Relaxed structures: Fm-3m CaS(100) on P213 FeSi(100)

5 cells of CaS(100) on 4 of FeSi(100), with [031] along [010]; the film is strained by −2.1% and −2.1% in the plane and +0.9% along its normal. The learned potential PET-MAD placed the film on the substrate, for up to three pairs of terminations. DFT then relaxed up to 6 Å on each side of the interface, with the rest of the substrate held and the rest of the film rigid, and the same atoms of each slab alone.

The interface (35 Ca, 88 Fe, 35 S and 88 Si atoms), relaxed in r2SCAN+rVV10:
246
Lattice="8.7973 0 0 0 8.7973 0 0 0 56" pbc="T T F"
Si 3.885 1.784 6.83
Si 8.283 1.784 6.83
Si 3.885 6.183 6.83
Si 8.283 6.183 6.83
Fe 1.69 2.608 6.864
Fe 6.089 2.608 6.864
Fe 1.69 7.007 6.864
Fe 6.089 7.007 6.864
Si 1.798 0.404 7.496
Si 6.197 0.404 7.496
Si 1.798 4.802 7.496
Si 6.197 4.802 7.496
Fe 3.938 3.939 7.707
Fe 8.337 3.939 7.707
Fe 3.938 8.338 7.707
Fe 8.337 8.338 7.707
Fe 0.479 1.694 8.938
Fe 4.878 1.694 8.938
Fe 0.479 6.093 8.938
Fe 4.878 6.093 8.938
Si 2.604 2.604 8.974
Si 7.003 2.604 8.974
Si 2.604 7.003 8.974
Si 7.003 7.003 8.974
Si 0.401 3.992 9.8
Si 4.8 3.992 9.8
Si 0.401 8.391 9.8
Si 4.8 8.391 9.8
Fe 2.691 0.493 9.893
Fe 7.09 0.493 9.893
Fe 2.691 4.891 9.893
Fe 7.09 4.891 9.893
Fe 1.706 2.692 11.091
Fe 6.105 2.692 11.091
Fe 1.706 7.09 11.091
Fe 6.105 7.09 11.091
Si 3.991 1.797 11.188
Si 8.39 1.797 11.188
Si 3.991 6.195 11.188
Si 8.39 6.195 11.188
Si 1.798 0.401 11.984
Si 6.197 0.401 11.984
Si 1.798 4.8 11.984
Si 6.197 4.8 11.984
Fe 3.902 3.902 12.079
Fe 8.301 3.902 12.079
Fe 3.902 8.301 12.079
Fe 8.301 8.301 12.079
Fe 0.497 1.703 13.285
Fe 4.895 1.703 13.285
Fe 0.497 6.101 13.285
Fe 4.895 6.101 13.285
Si 2.601 2.601 13.38
Si 6.999 2.601 13.38
Si 2.601 6.999 13.38
Si 6.999 6.999 13.38
Si 0.401 3.997 14.183
Si 4.8 3.997 14.183
Si 0.401 8.396 14.183
Si 4.8 8.396 14.183
Fe 2.696 0.497 14.278
Fe 7.095 0.497 14.278
Fe 2.696 4.895 14.278
Fe 7.095 4.895 14.278
Fe 1.703 2.696 15.485
Fe 6.101 2.696 15.485
Fe 1.703 7.095 15.485
Fe 6.101 7.095 15.485
Si 3.997 1.798 15.58
Si 8.396 1.798 15.58
Si 3.997 6.197 15.58
Si 8.396 6.197 15.58
Si 1.798 0.401 16.382
Si 6.197 0.401 16.382
Si 1.798 4.8 16.382
Si 6.197 4.8 16.382
Fe 3.902 3.902 16.478
Fe 8.301 3.902 16.478
Fe 3.902 8.301 16.478
Fe 8.301 8.301 16.478
Fe 0.497 1.703 17.684
Fe 4.895 1.703 17.684
Fe 0.497 6.101 17.684
Fe 4.895 6.101 17.684
Si 2.601 2.601 17.779
Si 6.999 2.601 17.779
Si 2.601 6.999 17.779
Si 6.999 6.999 17.779
Si 0.401 3.997 18.582
Si 4.8 3.997 18.582
Si 0.401 8.396 18.582
Si 4.8 8.396 18.582
Fe 2.696 0.497 18.677
Fe 7.095 0.497 18.677
Fe 2.696 4.895 18.677
Fe 7.095 4.895 18.677
Fe 1.703 2.696 19.883
Fe 6.101 2.696 19.883
Fe 1.703 7.095 19.883
Fe 6.101 7.095 19.883
Si 3.997 1.798 19.978
Si 8.396 1.798 19.978
Si 3.997 6.197 19.978
Si 8.396 6.197 19.978
Si 1.798 0.401 20.781
Si 6.197 0.401 20.781
Si 1.798 4.8 20.781
Si 6.197 4.8 20.781
Fe 3.902 3.902 20.876
Fe 8.301 3.902 20.876
Fe 3.902 8.301 20.876
Fe 8.301 8.301 20.876
Fe 0.497 1.703 22.083
Fe 4.895 1.703 22.083
Fe 0.497 6.101 22.083
Fe 4.895 6.101 22.083
Si 2.601 2.601 22.178
Si 6.999 2.601 22.178
Si 2.601 6.999 22.178
Si 6.999 6.999 22.178
Si 0.401 3.997 22.98
Si 4.8 3.997 22.98
Si 0.401 8.396 22.98
Si 4.8 8.396 22.98
Fe 2.696 0.497 23.076
Fe 7.095 0.497 23.076
Fe 2.696 4.895 23.076
Fe 7.095 4.895 23.076
Fe 1.703 2.696 24.282
Fe 6.101 2.696 24.282
Fe 1.703 7.095 24.282
Fe 6.101 7.095 24.282
Si 3.997 1.798 24.377
Si 8.396 1.798 24.377
Si 3.997 6.197 24.377
Si 8.396 6.197 24.377
Si 1.788 0.405 25.185
Si 6.184 0.397 25.181
Si 1.798 4.8 25.19
Si 6.203 4.798 25.192
Fe 3.913 3.909 25.273
Fe 8.312 3.9 25.273
Fe 3.898 8.306 25.262
Fe 8.293 8.294 25.262
Fe 0.488 1.704 26.475
Fe 4.888 1.706 26.474
Fe 0.494 6.103 26.474
Fe 4.891 6.111 26.47
Si 2.603 2.629 26.569
Si 7.009 2.601 26.569
Si 2.584 7.024 26.575
Si 6.993 6.989 26.596
Fe 2.683 0.523 27.425
Fe 7.076 0.467 27.418
Si 0.444 3.998 27.42
Si 4.843 4.032 27.418
Fe 2.709 4.929 27.441
Si 0.371 8.381 27.372
Si 4.764 8.377 27.401
Fe 7.137 4.891 27.452
Fe 6.149 2.623 28.653
Fe 1.761 2.654 28.654
Fe 6.019 6.944 28.703
Fe 1.646 7.071 28.655
Si 3.985 1.937 28.807
Si 8.381 1.761 28.851
Si 3.826 6.353 28.884
Si 8.378 6.135 28.954
Si 6.024 0.349 29.403
Si 1.572 0.429 29.437
Fe 4.09 4.182 29.63
Si 6.359 4.686 29.601
Si 1.783 4.847 29.568
Fe 8.424 3.869 29.693
Fe 8.147 8.332 29.7
Fe 3.792 8.583 29.695
S 3.678 0.688 32.001
Ca 6.244 1.785 31.968
S 8.775 2.74 31.983
S 5.161 4.296 31.956
Ca 4.536 6.91 32.037
S 7.299 7.973 31.965
Ca 2.591 3.376 32.081
Ca 8.075 5.356 32.169
Ca 1.081 8.688 32.248
S 1.887 6.079 32.315
Ca 3.637 0.8 34.923
S 6.243 1.722 34.889
Ca 0.06 2.622 34.907
S 2.717 3.417 34.943
Ca 5.331 4.335 34.925
S 4.533 6.977 34.923
Ca 7.144 7.902 34.923
S 7.963 5.25 34.963
Ca 1.864 6.087 34.998
S 0.98 8.778 34.995
S 3.601 0.83 37.793
Ca 6.241 1.709 37.793
S 0.082 2.589 37.793
Ca 2.722 3.469 37.793
S 5.361 4.349 37.793
Ca 8 5.228 37.793
S 1.842 6.108 37.793
Ca 4.481 6.988 37.793
S 7.12 7.868 37.793
Ca 0.962 8.747 37.793
Ca 3.601 0.83 40.662
S 6.241 1.709 40.662
Ca 0.082 2.589 40.662
S 2.722 3.469 40.662
Ca 5.361 4.349 40.662
S 8 5.228 40.662
Ca 1.842 6.108 40.662
S 4.481 6.988 40.662
Ca 7.12 7.868 40.662
S 0.962 8.747 40.662
S 3.601 0.83 43.531
Ca 6.241 1.709 43.531
S 0.082 2.589 43.531
Ca 2.722 3.469 43.531
S 5.361 4.349 43.531
Ca 8 5.228 43.531
S 1.842 6.108 43.531
Ca 4.481 6.988 43.531
S 7.12 7.868 43.531
Ca 0.962 8.747 43.531
Ca 3.607 0.83 46.405
S 6.245 1.709 46.374
Ca 0.088 2.589 46.405
S 2.726 3.469 46.374
Ca 5.367 4.348 46.405
S 8.004 5.228 46.374
Ca 1.848 6.108 46.405
S 4.485 6.988 46.374
Ca 7.126 7.867 46.405
S 0.966 8.747 46.374
Ca 6.246 1.712 49.19
Ca 2.727 3.472 49.19
Ca 8.006 5.231 49.19
Ca 4.487 6.991 49.19
Ca 0.968 8.75 49.19
S 3.607 0.832 49.276
S 0.088 2.591 49.276
S 5.366 4.351 49.276
S 1.847 6.11 49.276
S 7.126 7.87 49.276

The strained slab of Fm-3m CaS(100) alone (35 Ca and 35 S atoms), relaxed in r2SCAN+rVV10:
70
Lattice="8.7973 0 0 0 8.7973 0 0 0 30.24" pbc="T T F"
S 3.554 0.833 6.506
S 0.035 2.592 6.506
S 5.313 4.352 6.506
S 1.794 6.111 6.507
S 7.073 7.87 6.506
Ca 6.193 1.712 6.601
Ca 2.674 3.472 6.601
Ca 7.952 5.231 6.601
Ca 4.434 6.991 6.601
Ca 0.914 8.75 6.601
Ca 3.553 0.833 9.379
S 6.192 1.713 9.4
Ca 0.034 2.592 9.379
S 2.674 3.472 9.401
Ca 5.313 4.352 9.379
S 7.952 5.232 9.401
Ca 1.794 6.111 9.378
S 4.433 6.991 9.401
Ca 7.072 7.871 9.379
S 0.914 8.751 9.401
S 3.553 0.834 12.248
Ca 6.192 1.713 12.248
S 0.034 2.593 12.248
Ca 2.673 3.473 12.248
S 5.313 4.353 12.248
Ca 7.952 5.232 12.248
S 1.794 6.112 12.248
Ca 4.433 6.992 12.248
S 7.072 7.871 12.248
Ca 0.914 8.751 12.248
Ca 3.553 0.834 15.117
S 6.192 1.713 15.117
Ca 0.034 2.593 15.117
S 2.673 3.473 15.117
Ca 5.313 4.353 15.117
S 7.952 5.232 15.117
Ca 1.794 6.112 15.117
S 4.433 6.992 15.117
Ca 7.072 7.871 15.117
S 0.914 8.751 15.117
S 3.553 0.834 17.986
Ca 6.192 1.713 17.986
S 0.034 2.593 17.986
Ca 2.673 3.473 17.986
S 5.313 4.353 17.986
Ca 7.952 5.232 17.986
S 1.794 6.112 17.986
Ca 4.433 6.992 17.986
S 7.072 7.871 17.986
Ca 0.914 8.751 17.986
S 6.196 1.713 20.829
S 2.677 3.473 20.829
S 7.956 5.232 20.829
S 4.437 6.992 20.829
S 0.918 8.751 20.829
Ca 3.559 0.833 20.86
Ca 0.04 2.593 20.86
Ca 5.319 4.352 20.86
Ca 1.8 6.112 20.86
Ca 7.078 7.871 20.86
Ca 6.198 1.716 23.645
Ca 2.679 3.476 23.645
Ca 7.957 5.235 23.645
Ca 4.439 6.995 23.645
Ca 0.92 8.754 23.645
S 3.559 0.836 23.731
S 0.04 2.595 23.731
S 5.318 4.354 23.731
S 1.799 6.114 23.731
S 7.077 7.873 23.731
